Relaxed surfaces of HfZr3O (R-3)

Miller indices refer to the conventional cell with roughly a = 11.2 Å, c = 15.5 Å. A slab's termination, or an adsorbate's site, needn't be the most stable one. Unless it was free, the lattice is the bulk crystal's, which may come from another functional.

A (21-31) slab (18 Hf, 18 O and 54 Zr atoms), relaxed in r2SCAN with the first 37 atoms held:
90
Lattice="8.3044 0 0 1.9756 19.0471 0 0 0 25.4896" pbc="T T F"
Hf 8.192 2.613 10.777
Hf 8.495 5.746 10.792
Zr 4.983 12.123 10.775
Zr 5.344 15.261 10.813
O 0.329 0.397 11.088
O 4.481 0.397 11.088
O 1.317 9.92 11.088
Zr 5.595 4.579 11.363
Zr 5.956 7.717 11.401
Hf 2.444 14.094 11.385
Hf 2.746 17.227 11.399
Zr 6.558 0.113 11.933
Zr 3.065 6.441 12.017
Zr 3.394 9.662 11.99
Hf 8.218 16 12.015
Zr 5.669 17.905 12.548
Zr 4.025 2.061 12.576
Zr 8.867 8.386 12.566
Zr 9.187 11.557 12.588
O 0.988 6.19 12.882
O 5.14 6.19 12.882
O 6.128 15.713 12.882
Zr 1.093 0.823 13.177
Zr 1.413 3.994 13.198
Zr 6.255 10.319 13.188
Zr 6.586 13.521 13.216
Zr 7.215 5.939 13.748
Hf 4.037 15.427 13.75
Zr 6.886 2.718 13.775
Zr 3.722 12.267 13.831
Zr 4.324 4.663 14.364
Zr 4.685 7.8 14.401
Hf 9.509 14.2 14.366
Hf 9.812 17.333 14.38
O 0.659 2.46 14.676
O 1.646 11.983 14.676
O 5.799 11.983 14.676
O 0.813 7.511 7.691
O 2.068 17.428 7.78
O 5.122 7.863 7.869
Zr 6.419 15.192 7.873
Hf 1.336 5.603 7.959
Zr 6.391 11.982 8.019
Hf 1.237 2.495 8.075
Zr 7.138 7.54 8.357
Zr 3.777 13.851 8.538
Zr 4.01 17.007 8.512
Hf 6.989 4.37 8.571
Zr 4.336 6.22 8.842
Zr 9.533 15.831 8.836
Zr 4.619 9.578 8.92
Zr 9.859 19.027 8.963
O 4.916 4.078 9.206
O 1.712 13.66 9.245
O 5.818 13.655 9.333
Zr 1.675 8.329 9.486
Zr 5.211 1.939 9.69
Zr 2.041 11.475 9.688
Zr 6.96 17.691 9.676
Hf 2.784 3.818 10.149
Zr 7.919 13.426 10.08
Zr 2.357 0.714 10.237
Zr 7.464 10.188 10.198
Hf 1.793 6.656 14.935
Zr 6.878 16.184 14.939
Zr 5.304 0.278 14.968
Hf 2.091 9.769 14.989
Zr 7.924 11.641 15.544
Zr 2.768 2.149 15.592
Hf 7.487 8.546 15.633
Zr 4.342 18.035 15.702
Zr 8.221 0.919 16.082
Zr 8.518 4.16 16.117
Zr 5.056 10.439 16.071
Zr 5.344 13.679 16.132
O 6.445 17.787 16.443
O 2.235 17.782 16.528
O 5.376 8.3 16.569
Zr 5.665 2.829 16.694
Zr 5.933 6.117 16.73
Zr 2.492 12.355 16.732
Zr 2.785 15.6 16.688
Zr 3.061 4.972 17.224
Hf 3.325 8.031 17.236
Zr 8.214 14.45 17.202
Zr 8.49 17.565 17.238
Hf 0.717 6.761 17.748
Hf 9.1 9.847 17.688
Zr 3.956 0.424 17.755
Zr 5.847 16.219 17.892

A (3-1-21) slab (18 Hf, 18 O and 54 Zr atoms), relaxed in r2SCAN with the first 37 atoms held:
90
Lattice="8.3044 0 0 -1.9756 19.0471 0 0 0 25.2274" pbc="T T F"
Hf 5.584 4.381 10.531
Zr 0.101 17.083 10.504
Zr 0.429 13.894 10.551
Hf -0.19 6.309 11.088
Zr -0.563 9.489 11.116
Zr 2.962 15.864 11.121
Zr 2.663 19.021 11.117
O 3.494 4.127 11.408
O 2.506 13.65 11.408
O 6.658 13.65 11.408
Hf 7.177 1.944 11.728
Zr 2.349 8.279 11.699
Zr 2.049 11.436 11.695
Zr 5.575 17.811 11.701
Zr 1.748 0.679 12.346
Hf 1.403 3.872 12.286
Zr 4.911 10.217 12.313
Zr 4.583 13.406 12.265
Zr 4.278 2.584 12.859
Zr 3.952 5.746 12.923
Zr -0.882 12.118 12.89
Hf -1.205 15.303 12.917
O 3.823 0.397 13.202
O 7.975 0.397 13.202
O 6.987 9.92 13.202
Hf 6.875 4.537 13.487
Zr 6.553 7.722 13.515
Zr 1.718 14.094 13.482
Zr 1.393 17.256 13.545
Zr 5.898 0.114 14.058
Zr 1.088 6.434 14.139
Zr 0.76 9.623 14.092
Hf 4.267 15.968 14.119
Zr 0.096 2.029 14.704
Zr 3.621 8.404 14.709
Zr 3.322 11.561 14.705
Hf -1.507 17.896 14.676
Zr 4.142 7.412 7.626
Zr -1.008 16.93 7.641
Zr 4.065 4.201 7.744
O 3.988 2.023 7.797
Hf -0.968 13.787 7.813
O 2.695 11.609 8.132
Zr 1.374 18.997 8.122
O 7.968 2.14 8.229
Zr 6.738 6.186 8.213
Hf 6.545 9.36 8.218
Zr 1.629 15.768 8.178
Zr 5.954 1.864 8.69
Hf 0.754 11.328 8.734
Zr 1.064 8.055 8.825
Zr 4.195 17.619 8.814
Zr 3.616 10.005 9.105
Zr 0.45 0.475 9.187
Zr 3.288 13.2 9.307
Hf 0.154 3.756 9.362
O 3.173 7.805 9.585
O 7.303 7.866 9.62
O 6.302 17.328 9.578
Zr 3.089 2.483 9.926
Hf 6.236 12.016 9.936
Zr 2.688 5.64 9.985
Zr 5.871 15.161 9.955
Zr 5.234 7.586 10.5
O 3.136 6.195 15.008
O 7.3 6.168 15.017
O 2.166 15.704 15.027
Zr 3.086 0.82 15.284
Zr 2.615 3.945 15.311
Zr 6.309 10.377 15.307
Hf 5.856 13.577 15.354
Zr 5.217 5.942 15.801
Hf 0.09 15.499 15.803
Zr 5.534 2.766 15.926
Zr 0.366 12.312 16.113
Zr -0.27 4.598 16.404
Hf -0.446 7.866 16.393
Zr 2.963 14.152 16.4
Zr 2.693 17.403 16.449
O 6.604 12.072 16.694
O 7.658 2.491 16.939
Hf 5.505 16.215 16.932
Zr 7.226 0.298 17.035
Zr 2.348 6.682 17.036
Zr 2.077 9.791 17.042
O 2.513 12.023 16.953
Hf 4.765 8.608 17.419
Zr 1.504 2.182 17.471
Zr 4.669 11.713 17.47
Zr -0.435 18.073 17.474

A (02-21) slab (18 Hf, 18 O and 54 Zr atoms), relaxed in r2SCAN with the first 30 atoms held:
90
Lattice="11.269 0 0 -5.6345 10.8221 0 0 0 28.2416" pbc="T T F"
Hf 0.913 1.698 12.165
Zr 6.572 1.731 12.188
Zr -1.926 7.12 12.154
Zr 3.718 7.139 12.185
Zr -0.968 4.177 12.917
Zr 4.684 4.163 12.947
Hf -3.77 9.619 12.933
Zr 1.866 9.621 12.906
O 5.634 0 13.335
O -2.817 5.411 13.335
O 2.817 5.411 13.335
Hf 9.404 1.203 13.737
Zr 0.95 6.659 13.723
Zr 3.769 1.201 13.764
Zr 6.602 6.645 13.752
Zr 1.916 3.683 14.484
Zr 7.561 3.702 14.516
Zr -0.938 9.091 14.482
Hf 4.721 9.124 14.504
Hf 0.951 0.727 15.246
Zr 6.583 0.765 15.241
Zr 3.792 6.148 15.236
Zr -1.888 6.171 15.272
O 2.817 1.972 15.662
O 8.452 1.972 15.662
O 5.634 7.383 15.662
Zr -0.949 3.179 16.083
Hf 4.683 3.217 16.078
Zr -3.792 8.618 16.088
Zr 1.888 8.596 16.052
Zr 3.806 3.263 7.706
Zr 9.513 3.294 7.733
Zr 6.666 8.677 7.724
Hf 0.951 8.622 7.763
Zr 4.54 0.117 8.374
Zr 10.177 0.142 8.352
Hf 1.704 5.562 8.432
Zr 7.395 5.597 8.377
O 8.455 1.605 8.619
O 5.642 7.016 8.634
O 2.817 1.6 8.652
Zr 6.55 2.719 8.989
Zr 0.909 2.678 9.093
Hf -1.932 8.1 9.081
Zr 3.692 8.081 9.055
Zr 4.678 5.233 9.752
Zr 1.917 10.599 9.791
Hf -0.883 5.176 9.916
Zr -3.691 10.627 9.856
Zr 9.44 2.2 10.577
Zr 3.815 2.261 10.594
Hf 0.964 7.647 10.579
Zr 6.586 7.659 10.586
O 0.002 3.426 11.047
O -2.835 8.868 11.026
O 2.824 8.873 11.014
Zr 1.843 4.665 11.424
Zr 7.488 4.659 11.378
Zr -0.968 10.064 11.418
Hf 4.65 10.109 11.378
Zr 9.352 0.239 16.816
Zr 3.724 0.264 16.844
Hf 6.571 5.643 16.818
Zr 0.963 5.693 16.851
Zr 1.868 2.74 17.583
Hf 7.489 2.719 17.623
Zr 4.65 8.09 17.576
Zr -0.971 8.081 17.686
O 0.019 3.964 17.999
O -2.824 9.367 18.041
O 2.811 9.358 18.034
Zr -4.737 10.559 18.31
Zr -1.866 5.072 18.41
Hf 3.809 5.091 18.411
Zr 0.988 10.561 18.454
Zr -0.848 2.204 19.114
Hf 4.711 2.241 19.126
Zr -3.714 7.622 19.117
Zr 1.968 7.62 19.144
Zr 1.046 4.792 19.826
Zr 3.896 10.148 19.837
Zr -1.819 10.235 19.843
Hf 6.677 4.729 19.85
O 5.575 0.65 20.232
O -2.898 5.944 20.246
O 2.81 5.933 20.236
Zr 1.682 1.556 20.447
Zr 7.429 1.632 20.51
Hf -1.118 6.937 20.506
Zr 4.582 6.951 20.54
